Relaxed structures from a DFT study of these cases:
- a 2-atom Rh cluster on fluorinated α-Al2O3(0001), with 15.3 bridging F per nm²
- a single Rh adatom on fluorinated α-Al2O3(0001), with 15.3 bridging F per nm²
- a 3-atom Rh cluster on fluorinated α-Al2O3(0001), with 15.3 bridging F per nm²
- a 4-atom Rh cluster on fluorinated α-Al2O3(0001), with 15.3 bridging F per nm²
- a 5-atom Rh cluster on fluorinated α-Al2O3(0001), with 15.3 bridging F per nm²
- a 6-atom Rh cluster on fluorinated α-Al2O3(0001), with 15.3 bridging F per nm²

They can include metastable forms and reference structures, such as a clean host or a free molecule. Learned potentials proposed many of the starting structures, and made any amorphous part.

A slab (Al42F42O42Rh6, net moment 6 μB), relaxed in PBEsol with the first 28 atoms held:
132
Lattice="12.5758 0 0 -6.2879 10.891 0 0 0 24.8" pbc="T T F"
F 10.911 0.64 2
F 1.388 1.123 2
F 3.873 1.349 2
F 6.419 2.195 2
F 9.472 2.679 2
F -0.618 2.905 2
F 1.928 3.751 2
F 4.981 4.235 2
F 7.466 4.461 2
F -2.564 5.307 2
F 0.489 5.791 2
F 2.975 6.017 2
F 5.521 6.863 2
F -4.002 7.347 2
F -1.516 7.573 2
F 1.03 8.419 2
F 4.082 8.903 2
F 6.568 9.129 2
F -3.462 9.975 2
F -0.409 10.458 2
F 2.077 10.684 2
Al 5.39 1.037 2.824
Al 0.899 2.593 2.824
Al 8.984 4.149 2.824
Al 4.492 5.705 2.824
Al 0.001 7.261 2.824
Al -4.49 8.817 2.824
Al 3.594 10.373 2.824
Al 2.695 0.519 3.168
Al 10.78 2.075 3.168
Al 6.289 3.63 3.167
Al 1.797 5.186 3.167
Al -2.694 6.742 3.168
Al 5.391 8.298 3.167
Al 0.9 9.854 3.167
O 4.281 0.078 4.08
O 6.777 0.557 4.08
O 9.606 0.923 4.08
O -0.211 1.633 4.079
O 2.285 2.112 4.079
O 5.114 2.479 4.08
O 7.874 3.189 4.08
O 10.37 3.668 4.08
O 0.623 4.035 4.079
O 3.382 4.745 4.079
O 5.879 5.223 4.08
O 8.707 5.59 4.08
O -1.109 6.301 4.08
O 1.387 6.779 4.079
O 4.216 7.146 4.079
O 6.975 7.856 4.079
O -3.104 8.335 4.079
O -0.275 8.703 4.079
O 2.484 9.412 4.079
O 4.98 9.891 4.079
O -4.767 10.258 4.08
Al 0.001 0 4.903
Al 8.086 1.556 4.904
Al 3.593 3.112 4.903
Al -0.897 4.668 4.905
Al 7.187 6.224 4.905
Al 2.696 7.779 4.904
Al -1.796 9.336 4.903
Al 5.391 1.038 5.439
Al 0.899 2.593 5.439
Al 8.984 4.149 5.439
Al 4.492 5.706 5.439
Al 0.002 7.261 5.438
Al -4.491 8.817 5.439
Al 3.594 10.372 5.439
O 8.36 0.112 6.263
O 11.19 0.483 6.263
O 1.113 0.959 6.263
O 3.869 1.67 6.264
O 6.7 2.04 6.268
O 9.195 2.516 6.268
O -0.622 3.225 6.263
O 2.206 3.595 6.263
O 4.704 4.072 6.263
O 7.464 4.779 6.27
O -2.285 5.151 6.265
O 0.214 5.628 6.265
O 2.97 6.336 6.264
O 5.801 6.706 6.266
O 8.298 7.183 6.265
O -1.52 7.894 6.263
O 1.309 8.263 6.264
O 3.808 8.739 6.264
O 6.563 9.448 6.263
O -3.182 9.818 6.264
O -0.683 10.295 6.264
Al 2.695 0.519 7.191
Al 10.782 2.073 7.19
Al 6.284 3.631 7.183
Al 1.797 5.187 7.191
Al -2.692 6.745 7.184
Al 5.39 8.298 7.191
Al 0.899 9.852 7.191
Al 8.089 1.551 7.507
Al 3.591 3.111 7.506
Al -0.898 4.668 7.51
Al 7.185 6.225 7.512
Al 2.696 7.779 7.507
Al -1.795 9.337 7.506
Al -6.286 10.89 7.506
F 7.052 0.4 8.349
F 9.605 1.235 8.348
F 5.11 2.796 8.348
F -1.925 3.507 8.346
F 0.62 4.351 8.349
F 3.11 4.583 8.349
F 6.153 5.063 8.35
F 1.664 6.623 8.35
F 4.212 7.464 8.35
F 6.703 7.698 8.35
F -0.279 9.018 8.349
F 2.21 9.251 8.349
F 5.256 9.736 8.348
F -4.77 10.574 8.35
F -2.281 10.807 8.35
F -0.483 1.47 8.351
F 2.561 1.956 8.35
F 7.592 3.021 8.364
F 8.709 5.915 8.351
F -1.383 6.142 8.351
F -2.826 8.18 8.35
Rh 7.687 3.655 11.085
Rh -3.203 5.642 11.309
Rh 10.086 3.347 11.8
Rh 7.557 5.35 12.922
Rh 8.273 3.058 13.411
Rh -2.625 5.043 13.635

A slab (Al42F42O42Rh6), relaxed in rev-vdW-DF2 with the first 28 atoms held:
132
Lattice="12.5758 0 0 -6.2879 10.891 0 0 0 24.8" pbc="T T F"
F 10.911 0.64 2
F 1.388 1.123 2
F 3.873 1.349 2
F 6.419 2.195 2
F 9.472 2.679 2
F -0.618 2.905 2
F 1.928 3.751 2
F 4.981 4.235 2
F 7.466 4.461 2
F -2.564 5.307 2
F 0.489 5.791 2
F 2.975 6.017 2
F 5.521 6.863 2
F -4.002 7.347 2
F -1.516 7.573 2
F 1.03 8.419 2
F 4.082 8.903 2
F 6.568 9.129 2
F -3.462 9.975 2
F -0.409 10.458 2
F 2.077 10.684 2
Al 5.39 1.037 2.824
Al 0.899 2.593 2.824
Al 8.984 4.149 2.824
Al 4.492 5.705 2.824
Al 0.001 7.261 2.824
Al -4.49 8.817 2.824
Al 3.594 10.373 2.824
Al 2.696 0.519 3.176
Al 10.781 2.075 3.176
Al 6.289 3.63 3.176
Al 1.797 5.186 3.176
Al -2.694 6.742 3.176
Al 5.39 8.298 3.176
Al 0.899 9.854 3.176
O 4.279 0.077 4.091
O 6.778 0.556 4.09
O 9.605 0.924 4.09
O -0.212 1.632 4.09
O 2.286 2.111 4.091
O 5.114 2.48 4.09
O 7.872 3.188 4.09
O 10.371 3.667 4.09
O 0.622 4.036 4.089
O 3.381 4.745 4.09
O 5.88 5.223 4.09
O 8.707 5.592 4.09
O -1.11 6.3 4.09
O 1.388 6.779 4.091
O 4.215 7.148 4.09
O 6.974 7.855 4.09
O -3.103 8.335 4.09
O -0.276 8.704 4.089
O 2.483 9.412 4.09
O 4.981 9.891 4.09
O -4.766 10.259 4.091
Al 0.001 0 4.918
Al 8.085 1.555 4.917
Al 3.593 3.112 4.917
Al -0.897 4.667 4.919
Al 7.187 6.224 4.918
Al 2.695 7.78 4.919
Al -1.795 9.335 4.918
Al 5.39 1.037 5.457
Al 0.899 2.593 5.457
Al 8.984 4.148 5.456
Al 4.491 5.707 5.456
Al 0.002 7.261 5.456
Al -4.491 8.817 5.457
Al 3.594 10.371 5.457
O 8.359 0.11 6.285
O 11.19 0.485 6.284
O 1.115 0.959 6.285
O 3.867 1.668 6.285
O 6.698 2.042 6.284
O 9.197 2.516 6.288
O -0.624 3.223 6.283
O 2.206 3.597 6.286
O 4.705 4.071 6.282
O 7.464 4.78 6.289
O -2.286 5.152 6.286
O 0.216 5.628 6.287
O 2.969 6.335 6.286
O 5.799 6.709 6.286
O 8.301 7.181 6.285
O -1.522 7.892 6.283
O 1.308 8.264 6.285
O 3.809 8.738 6.286
O 6.563 9.447 6.287
O -3.183 9.82 6.286
O -0.683 10.295 6.286
Al 2.695 0.519 7.217
Al 10.781 2.073 7.213
Al 6.283 3.631 7.202
Al 1.798 5.187 7.217
Al -2.69 6.745 7.206
Al 5.389 8.299 7.218
Al 0.898 9.852 7.217
Al 0.001 0 7.538
Al 8.088 1.549 7.536
Al 3.591 3.111 7.538
Al -0.896 4.668 7.539
Al 7.182 6.226 7.539
Al 2.696 7.779 7.539
Al -1.796 9.337 7.538
F 7.044 0.403 8.383
F 9.606 1.225 8.379
F -0.472 1.48 8.379
F 2.55 1.96 8.381
F 5.114 2.784 8.376
F 7.609 3.035 8.377
F -1.943 3.514 8.371
F 0.622 4.342 8.382
F 3.119 4.59 8.38
F 6.137 5.069 8.374
F 8.709 5.895 8.374
F -1.373 6.149 8.379
F 1.654 6.627 8.382
F 4.214 7.453 8.382
F 6.711 7.704 8.381
F -2.842 8.184 8.376
F -0.278 9.007 8.381
F 2.218 9.258 8.381
F 5.247 9.74 8.382
F -4.768 10.562 8.38
F -2.272 10.814 8.381
Rh 7.588 3.627 11.074
Rh 9.213 5.546 11.162
Rh 10.011 3.206 11.561
Rh 7.487 5.258 12.951
Rh 8.3 2.932 13.354
Rh -2.67 4.85 13.436
